Relaxed structures: Fm-3m NaCl(100) on Ibam Na3AgO2(001)

4 cells of NaCl(100) on 1 of Na3AgO2(001), with [001] along [100]; the film is strained by −2.8% and −2.9% in the plane and +1.3% along its normal. The learned potential PET-MAD placed the film on the substrate, for up to three pairs of terminations. DFT then relaxed up to 6 Å on each side of the interface, with the rest of the substrate held and the rest of the film rigid, and the same atoms of each slab alone.

The interface (16 Ag, 28 Cl, 76 Na and 32 O atoms), relaxed in r2SCAN+rVV10:
152
Lattice="5.3975 0 0 0 10.7751 0 0 0 56" pbc="T T F"
Na 2.694 5.378 7.014
Na 4.886 2.129 7.151
Na 0.509 8.637 7.15
Ag 2.698 10.773 8.142
O 3.953 3.946 8.231
Ag 5.396 5.383 8.181
O 1.44 6.82 8.229
O 1.22 1.415 8.314
O 4.177 9.36 8.315
Na 2.716 2.579 9.57
Na 2.684 8.188 9.566
Na 0.001 -0.001 9.652
Na 0.059 2.81 9.753
Na 2.7 5.384 9.759
Na 5.339 7.962 9.754
O 4.175 1.472 11.122
O 1.499 3.943 11.14
Ag 0 5.388 11.143
O 3.898 6.83 11.14
O 1.221 9.299 11.12
Ag 2.699 10.772 11.108
Na 0 0 12.581
Na 2.699 2.587 12.581
Na 0 2.801 12.581
Na 2.699 5.388 12.581
Na 0 7.974 12.581
Na 2.699 8.189 12.581
Ag 2.699 0 14.039
O 1.212 1.462 14.039
O 3.911 3.925 14.039
Ag 0 5.388 14.039
O 1.487 6.85 14.039
O 4.186 9.313 14.039
Na 0 0 15.497
Na 2.699 2.587 15.497
Na 0 2.801 15.497
Na 2.699 5.388 15.497
Na 0 7.974 15.497
Na 2.699 8.189 15.497
Ag 2.699 0 16.955
O 4.186 1.462 16.955
O 1.487 3.925 16.955
Ag 0 5.388 16.955
O 3.911 6.85 16.955
O 1.212 9.313 16.955
Na 0 0 18.413
Na 2.699 2.587 18.413
Na 0 2.801 18.413
Na 2.699 5.388 18.413
Na 0 7.974 18.413
Na 2.699 8.189 18.413
Ag 2.699 0 19.871
O 1.212 1.462 19.871
O 3.911 3.925 19.871
Ag 0 5.388 19.871
O 1.487 6.85 19.871
O 4.186 9.313 19.871
Na 0 0 21.329
Na 2.699 2.587 21.329
Na 0 2.801 21.329
Na 2.699 5.388 21.329
Na 0 7.974 21.329
Na 2.699 8.189 21.329
Ag 2.699 0 22.787
O 4.186 1.462 22.787
O 1.487 3.925 22.787
Ag 0 5.388 22.787
O 3.911 6.85 22.787
O 1.212 9.313 22.787
Na 0 0 24.245
Na 2.699 2.587 24.245
Na 0 2.801 24.245
Na 2.699 5.388 24.245
Na 0 7.974 24.245
Na 2.699 8.189 24.245
Ag 2.696 0.006 25.668
O 1.205 1.473 25.684
Ag 5.397 5.391 25.747
O 4.188 9.315 25.674
O 3.913 3.931 25.754
O 1.482 6.854 25.758
Na 5.392 0.008 27.05
Na 2.661 2.555 27.09
Na 2.735 8.245 27.09
Na 0.036 2.814 27.293
Na 2.695 5.391 27.28
Na 5.346 7.982 27.265
O 4.164 1.413 28.527
O 1.216 9.368 28.527
Ag 2.695 10.772 28.595
O 1.472 3.992 28.747
Ag 5.373 5.397 28.711
O 3.904 6.834 28.733
Na 1.937 7.544 29.543
Na 3.327 3.124 29.635
Na 0.009 0.025 29.798
Na 4.236 6.817 31.136
Na 1.198 4.182 31.188
Cl 1.36 1.437 31.888
Cl 3.982 4.133 31.985
Cl 1.474 6.84 32.009
Cl 4.208 9.546 31.972
Na 4.049 1.471 32.325
Na 1.533 9.507 32.279
Na 4.086 4.215 34.832
Na 1.424 6.805 34.844
Cl 4.097 1.449 34.945
Na 1.395 1.509 34.916
Cl 1.387 4.138 34.879
Cl 4.123 6.874 34.897
Na 4.145 9.503 34.918
Cl 1.442 9.573 34.924
Cl 1.413 1.468 37.718
Na 4.111 1.468 37.718
Na 1.413 4.162 37.718
Cl 4.111 4.162 37.718
Cl 1.413 6.856 37.718
Na 4.111 6.856 37.718
Na 1.413 9.55 37.718
Cl 4.111 9.55 37.718
Na 1.413 1.468 40.53
Cl 4.111 1.468 40.53
Cl 1.413 4.162 40.53
Na 4.111 4.162 40.53
Na 1.413 6.856 40.53
Cl 4.111 6.856 40.53
Cl 1.413 9.55 40.53
Na 4.111 9.55 40.53
Cl 1.413 1.468 43.343
Na 4.111 1.468 43.343
Na 1.413 4.162 43.343
Cl 4.111 4.162 43.343
Cl 1.413 6.856 43.343
Na 4.111 6.856 43.343
Na 1.413 9.55 43.343
Cl 4.111 9.55 43.343
Cl 4.118 1.471 46.14
Cl 1.419 4.165 46.14
Cl 4.118 6.859 46.14
Cl 1.419 9.552 46.14
Na 1.424 1.475 46.172
Na 4.122 4.169 46.172
Na 1.424 6.862 46.172
Na 4.122 9.556 46.172
Na 4.116 1.471 48.907
Na 1.418 4.165 48.907
Na 4.116 6.859 48.907
Na 1.418 9.553 48.907
Cl 1.418 1.47 49.024
Cl 4.117 4.164 49.024
Cl 1.418 6.858 49.024
Cl 4.117 9.551 49.024

The strained slab of Fm-3m NaCl(100) alone (28 Cl and 28 Na atoms), relaxed in r2SCAN+rVV10:
56
Lattice="5.3975 0 0 0 10.7751 0 0 0 30.24" pbc="T T F"
Cl 1.424 1.488 6.632
Cl 4.123 4.181 6.63
Cl 1.422 6.876 6.632
Cl 4.12 9.569 6.631
Na 4.122 6.876 6.748
Na 4.121 1.488 6.752
Na 1.423 4.184 6.752
Na 1.421 9.569 6.754
Na 1.42 1.485 9.471
Cl 4.119 1.485 9.508
Cl 1.42 4.178 9.508
Na 4.119 4.178 9.468
Na 1.419 6.873 9.471
Cl 4.117 6.872 9.505
Cl 1.418 9.567 9.509
Na 4.116 9.568 9.464
Cl 1.416 1.484 12.304
Na 4.115 1.484 12.304
Na 1.416 4.178 12.304
Cl 4.115 4.178 12.304
Cl 1.416 6.871 12.304
Na 4.115 6.871 12.304
Na 1.416 9.565 12.304
Cl 4.115 9.565 12.304
Na 1.416 1.484 15.116
Cl 4.115 1.484 15.116
Cl 1.416 4.178 15.116
Na 4.115 4.178 15.116
Na 1.416 6.871 15.116
Cl 4.115 6.871 15.116
Cl 1.416 9.565 15.116
Na 4.115 9.565 15.116
Cl 1.416 1.484 17.929
Na 4.115 1.484 17.929
Na 1.416 4.178 17.929
Cl 4.115 4.178 17.929
Cl 1.416 6.871 17.929
Na 4.115 6.871 17.929
Na 1.416 9.565 17.929
Cl 4.115 9.565 17.929
Cl 4.122 1.486 20.726
Cl 1.423 4.18 20.726
Cl 4.122 6.874 20.726
Cl 1.423 9.568 20.726
Na 1.428 1.49 20.758
Na 4.126 4.184 20.758
Na 1.428 6.878 20.758
Na 4.126 9.572 20.758
Na 4.12 1.487 23.492
Na 1.422 4.181 23.492
Na 4.12 6.874 23.492
Na 1.422 9.568 23.492
Cl 1.422 1.485 23.61
Cl 4.12 4.179 23.61
Cl 1.422 6.873 23.61
Cl 4.12 9.567 23.61
